Relaxed structures from a DFT study of CH3NH adsorbed on Si-terminated C49-TiSi2(021) (axes a < c < b)

They can include metastable forms and reference structures, such as a clean host or a free molecule. Learned potentials proposed many of the starting structures, and made any amorphous part.

A slab (CH4NSi60Ti30), relaxed in rev-vdW-DF2 with the first 50 atoms held:
96
Lattice="11.7086 0 0 -1.6479 11.592 0 0 0 25" pbc="T T F"
Si 1.822 2.099 6
Si 10.859 4.418 6
Si 8.188 6.736 6
Si 5.517 9.055 6
Si 2.845 11.373 6
Si 8.806 2.053 6.371
Si 6.135 4.371 6.371
Si 3.464 6.689 6.371
Si 0.793 9.008 6.371
Si 9.83 11.326 6.371
Ti 7.108 0.096 7.026
Ti 4.437 2.414 7.026
Ti 1.766 4.732 7.026
Ti -0.906 7.051 7.026
Ti 8.132 9.369 7.026
Ti 11.299 2.226 7.299
Ti 8.627 4.544 7.299
Ti 5.956 6.863 7.299
Ti 3.285 9.181 7.299
Ti 0.614 11.499 7.299
Si 9.6 0.269 7.954
Si 6.929 2.587 7.954
Si 4.258 4.906 7.954
Si 1.586 7.224 7.954
Si -1.085 9.543 7.954
Si 4.876 0.222 8.325
Si 2.205 2.541 8.325
Si -0.466 4.859 8.325
Si 8.571 7.177 8.325
Si 5.9 9.496 8.325
Si 0.732 0.844 9.162
Si 9.77 3.162 9.162
Si 7.098 5.481 9.162
Si 4.427 7.799 9.162
Si 1.756 10.117 9.162
Si 7.717 0.797 9.533
Si 5.045 3.115 9.533
Si 2.374 5.434 9.533
Si -0.297 7.752 9.533
Si 8.74 10.07 9.533
Ti 3.347 1.158 10.188
Ti 0.676 3.477 10.188
Ti 9.713 5.795 10.188
Ti 7.042 8.114 10.188
Ti 4.371 10.432 10.188
Ti 10.209 0.97 10.46
Ti 7.538 3.289 10.46
Ti 4.866 5.607 10.46
Ti 2.195 7.926 10.46
Ti -0.476 10.244 10.46
Si 5.839 1.337 11.134
Si 3.171 3.651 11.137
Si 0.513 5.97 11.125
Si 9.544 8.302 11.132
Si 6.863 10.619 11.126
Si 1.146 1.316 11.513
Si 10.184 3.626 11.504
Si 7.475 5.916 11.485
Si 4.83 8.272 11.505
Si 2.164 10.594 11.513
Si 8.71 1.933 12.321
Si 6.023 4.244 12.333
Si 3.36 6.577 12.322
Si 0.689 8.9 12.331
Si 9.736 11.208 12.328
Si 3.918 1.818 12.814
Si 1.25 4.136 12.815
Si 10.314 6.446 12.77
Si 7.604 8.807 12.794
Si 4.938 11.101 12.801
Ti 11.249 2.165 13.326
Ti 8.588 4.461 13.32
Ti 5.887 6.815 13.335
Ti 3.233 9.124 13.322
Ti 0.557 11.435 13.343
Ti 6.458 2.042 13.614
Ti 3.783 4.363 13.615
Ti 1.118 6.678 13.605
Ti 7.475 11.32 13.606
Ti 10.141 8.985 13.68
Si 8.369 6.941 14.202
Si 4.792 0.12 14.371
Si 2.114 2.442 14.372
Si -0.554 4.752 14.365
Si 5.783 9.41 14.357
Si 8.89 2.142 14.639
Si 3.542 6.785 14.64
Si 0.902 9.095 14.644
Si 9.902 11.437 14.638
Si 6.219 4.463 14.651
N 9.344 7.853 15.437
H 10.145 7.268 15.717
H 7.9 9.105 16.346
C 8.734 8.457 16.643
H 9.485 9.072 17.161
H 8.359 7.681 17.329

A slab (CH4NSi60Ti30), relaxed in rev-vdW-DF2 with the first 50 atoms held:
96
Lattice="11.7086 0 0 -1.6479 11.592 0 0 0 25" pbc="T T F"
Si 1.822 2.099 6
Si 10.859 4.418 6
Si 8.188 6.736 6
Si 5.517 9.055 6
Si 2.845 11.373 6
Si 8.806 2.053 6.371
Si 6.135 4.371 6.371
Si 3.464 6.689 6.371
Si 0.793 9.008 6.371
Si 9.83 11.326 6.371
Ti 7.108 0.096 7.026
Ti 4.437 2.414 7.026
Ti 1.766 4.732 7.026
Ti -0.906 7.051 7.026
Ti 8.132 9.369 7.026
Ti 11.299 2.226 7.299
Ti 8.627 4.544 7.299
Ti 5.956 6.863 7.299
Ti 3.285 9.181 7.299
Ti 0.614 11.499 7.299
Si 9.6 0.269 7.954
Si 6.929 2.587 7.954
Si 4.258 4.906 7.954
Si 1.586 7.224 7.954
Si -1.085 9.543 7.954
Si 4.876 0.222 8.325
Si 2.205 2.541 8.325
Si -0.466 4.859 8.325
Si 8.571 7.177 8.325
Si 5.9 9.496 8.325
Si 0.732 0.844 9.162
Si 9.77 3.162 9.162
Si 7.098 5.481 9.162
Si 4.427 7.799 9.162
Si 1.756 10.117 9.162
Si 7.717 0.797 9.533
Si 5.045 3.115 9.533
Si 2.374 5.434 9.533
Si -0.297 7.752 9.533
Si 8.74 10.07 9.533
Ti 3.347 1.158 10.188
Ti 0.676 3.477 10.188
Ti 9.713 5.795 10.188
Ti 7.042 8.114 10.188
Ti 4.371 10.432 10.188
Ti 10.209 0.97 10.46
Ti 7.538 3.289 10.46
Ti 4.866 5.607 10.46
Ti 2.195 7.926 10.46
Ti -0.476 10.244 10.46
Si 5.849 1.346 11.131
Si 3.168 3.664 11.126
Si 0.496 5.974 11.134
Si 9.537 8.288 11.137
Si 6.879 10.607 11.125
Si 1.136 1.316 11.505
Si 10.178 3.639 11.513
Si 7.512 5.953 11.513
Si 4.841 8.263 11.503
Si 2.132 10.553 11.485
Si 8.703 1.945 12.331
Si 6.041 4.254 12.328
Si 3.367 6.57 12.321
Si 0.681 8.88 12.333
Si 9.726 11.213 12.322
Si 3.909 1.852 12.794
Si 1.243 4.146 12.801
Si 10.284 6.455 12.814
Si 7.616 8.773 12.815
Si 4.97 11.082 12.77
Ti 11.246 2.169 13.322
Ti 8.571 4.48 13.342
Ti 5.906 6.802 13.326
Ti 3.245 9.098 13.319
Ti 0.545 11.452 13.335
Ti 3.78 4.365 13.605
Ti 1.115 6.678 13.614
Ti 10.149 9 13.615
Ti 7.484 11.315 13.604
Ti 6.446 2.03 13.678
Si 3.027 11.577 14.201
Si 2.089 2.454 14.357
Si -0.551 4.757 14.371
Si 8.481 7.078 14.372
Si 5.811 9.389 14.365
Si 8.915 2.14 14.644
Si 6.208 4.482 14.638
Si 3.547 6.779 14.638
Si 9.908 11.421 14.64
Si 0.877 9.099 14.651
N 5.65 0.897 15.436
H 6.452 0.312 15.713
H 4.21 2.15 16.35
C 5.041 1.496 16.643
H 5.794 2.102 17.168
H 4.659 0.715 17.321
